Relaxed surfaces of CaAl2C2 (P-3m1)

Miller indices refer to the conventional cell with roughly a = 3.5 Å, c = 6.1 Å. A slab's termination, or an adsorbate's site, needn't be the most stable one. Unless it was free, the lattice is the bulk crystal's, which may come from another functional.

A (01-11) slab (8 Al, 8 C and 4 Ca atoms), relaxed in r2SCAN:
20
Lattice="3.4609 0 0 -1.7304 6.93 0 0 0 24.7572" pbc="T T F"
Al 1.73 3.927 7.764
Ca 0 0.054 8.147
C 0 4.82 8.182
C 1.73 2.061 8.539
Al 0 2.839 9.233
Al 0 5.305 10.195
C 1.73 6.149 10.882
Ca 1.73 1.255 11.04
C 0 3.369 11.19
Al 1.73 4.219 11.848
Al 1.73 6.6 12.91
C 1.73 0.52 13.567
Ca 0 2.633 13.717
C 1.73 4.67 13.875
Al 0 5.513 14.562
Al 1.73 1.05 15.524
C 0 1.828 16.218
Ca 1.73 3.834 16.61
C 0 5.999 16.575
Al 1.73 6.892 16.993

A (01-11) slab with H added as an adsorbate (16 Al, 16 C, 8 Ca and 1 H atoms, net moment 1 μB), relaxed in r2SCAN with the first 20 atoms held:
41
Lattice="6.9218 0 0 -1.7304 6.93 0 0 0 24.7572" pbc="T T F"
Al 1.73 3.927 6.514
Al 5.191 3.927 6.514
Ca 0 0.054 6.897
Ca 3.461 0.054 6.897
C 0 4.82 6.932
C 3.461 4.82 6.932
C 1.73 2.061 7.289
C 5.191 2.061 7.289
Al 0 2.839 7.983
Al 3.461 2.839 7.983
Al 0 5.305 8.945
Al 3.461 5.305 8.945
C 1.73 6.149 9.632
C 5.191 6.149 9.632
Ca 1.73 1.255 9.79
Ca 5.191 1.255 9.79
C 0 3.369 9.94
C 3.461 3.369 9.94
Al 1.73 4.219 10.598
Al 5.191 4.219 10.598
Al 1.734 6.599 11.658
Al 5.188 6.602 11.67
C 1.747 0.529 12.338
C 5.175 0.528 12.342
Ca -0.001 2.61 12.483
Ca 3.462 2.626 12.457
C 1.73 4.662 12.615
C 5.192 4.667 12.607
Al 0.001 5.515 13.285
Al 3.46 5.504 13.305
Al 1.736 0.992 14.326
Al 5.188 0.993 14.329
C 0.001 1.804 14.991
C 3.461 1.865 14.966
Ca 1.681 3.894 15.293
Ca 5.236 3.909 15.292
C -0.003 5.982 15.28
C 3.466 5.978 15.293
Al 5.192 6.861 15.773
H 3.462 2.266 16.003
Al 1.732 6.778 16.041

A (01-11) slab with H added as an adsorbate (16 Al, 16 C, 8 Ca and 1 H atoms), relaxed in r2SCAN with the first 20 atoms held:
41
Lattice="6.9218 0 0 -1.7304 6.93 0 0 0 24.7572" pbc="T T F"
Al 1.73 3.927 6.514
Al 5.191 3.927 6.514
Ca 0 0.054 6.897
Ca 3.461 0.054 6.897
C 0 4.82 6.932
C 3.461 4.82 6.932
C 1.73 2.061 7.289
C 5.191 2.061 7.289
Al 0 2.839 7.983
Al 3.461 2.839 7.983
Al 0 5.305 8.945
Al 3.461 5.305 8.945
C 1.73 6.149 9.632
C 5.191 6.149 9.632
Ca 1.73 1.255 9.79
Ca 5.191 1.255 9.79
C 0 3.369 9.94
C 3.461 3.369 9.94
Al 1.73 4.219 10.598
Al 5.191 4.219 10.598
Al 1.731 6.601 11.66
Al 5.193 6.603 11.663
C 1.736 0.532 12.319
C 5.188 0.53 12.316
Ca 0.001 2.623 12.509
Ca 3.462 2.641 12.489
C 1.729 4.68 12.614
C 5.192 4.68 12.611
Al -0.003 5.52 13.34
Al 3.463 5.516 13.338
Al 1.788 1.026 14.312
Al 5.138 1.015 14.304
C 0 1.823 14.969
C 3.466 1.895 14.98
C 0.019 6.038 15.305
C 3.441 6.035 15.301
Ca 5.187 3.819 15.424
Ca 1.738 3.893 15.413
Al 5.191 6.884 15.752
Al 3.462 0.045 16.109
H 3.464 0.111 17.716

A (01-11) slab with H added as an adsorbate (16 Al, 16 C, 8 Ca and 1 H atoms, net moment 1 μB), relaxed in r2SCAN with the first 20 atoms held:
41
Lattice="6.9218 0 0 -1.7304 6.93 0 0 0 24.7572" pbc="T T F"
Al 1.73 3.927 6.514
Al 5.191 3.927 6.514
Ca 0 0.054 6.897
Ca 3.461 0.054 6.897
C 0 4.82 6.932
C 3.461 4.82 6.932
C 1.73 2.061 7.289
C 5.191 2.061 7.289
Al 0 2.839 7.983
Al 3.461 2.839 7.983
Al 0 5.305 8.945
Al 3.461 5.305 8.945
C 1.73 6.149 9.632
C 5.191 6.149 9.632
Ca 1.73 1.255 9.79
Ca 5.191 1.255 9.79
C 0 3.369 9.94
C 3.461 3.369 9.94
Al 1.73 4.219 10.598
Al 5.191 4.219 10.598
Al 1.732 6.599 11.665
Al 5.189 6.598 11.659
C 5.197 0.531 12.297
C 1.722 0.49 12.368
Ca 0.001 2.642 12.46
Ca 3.453 2.624 12.473
C 1.736 4.669 12.618
C 5.187 4.666 12.625
Al 0 5.498 13.291
Al 3.463 5.53 13.311
Al 5.243 1.055 14.247
Al 1.663 1.059 14.325
C 3.455 1.846 14.938
C -0.016 1.939 14.961
Ca 1.754 3.835 15.34
Ca 5.138 3.849 15.337
C 0.055 6.041 15.302
C 3.495 6.06 15.291
Al 3.54 0.032 15.728
Al 6.815 0.177 16.079
H -0.172 5.525 16.254
